Relaxed structures: Im-3m Ta(100) on P21/c TaON(11-1)

4 cells of Ta(100) on 1 of TaON(11-1), with [010] along [101]; the film is strained by −0.2% and −4.2% in the plane and +3.2% along its normal. The learned potential PET-MAD placed the film on the substrate, for up to three pairs of terminations. DFT then relaxed up to 6 Å on each side of the interface, with the rest of the substrate held and the rest of the film rigid, and the same atoms of each slab alone.

The strained slab of Im-3m Ta(100) alone (Ta28), relaxed in r2SCAN+rVV10:
28
Lattice="6.5438 0 0 3.1038 6.3443 0 0 0 23.04" pbc="T T F"
Ta 2.89 1.414 6.584
Ta 6.162 1.414 6.584
Ta 2.806 4.586 6.584
Ta 6.078 4.586 6.584
Ta 4.485 3 8.11
Ta 7.757 3 8.11
Ta 4.401 6.172 8.11
Ta 7.673 6.172 8.11
Ta 2.892 1.413 9.784
Ta 6.163 1.413 9.784
Ta 2.807 4.586 9.784
Ta 6.079 4.586 9.784
Ta 4.485 3 11.517
Ta 7.757 3 11.517
Ta 4.401 6.172 11.517
Ta 7.673 6.172 11.517
Ta 2.889 1.412 13.237
Ta 6.161 1.412 13.237
Ta 2.805 4.584 13.237
Ta 6.077 4.584 13.237
Ta 4.482 2.997 14.938
Ta 7.754 2.997 14.938
Ta 4.398 6.17 14.938
Ta 7.67 6.17 14.938
Ta 2.886 1.414 16.451
Ta 6.158 1.414 16.451
Ta 2.802 4.587 16.451
Ta 6.074 4.587 16.451
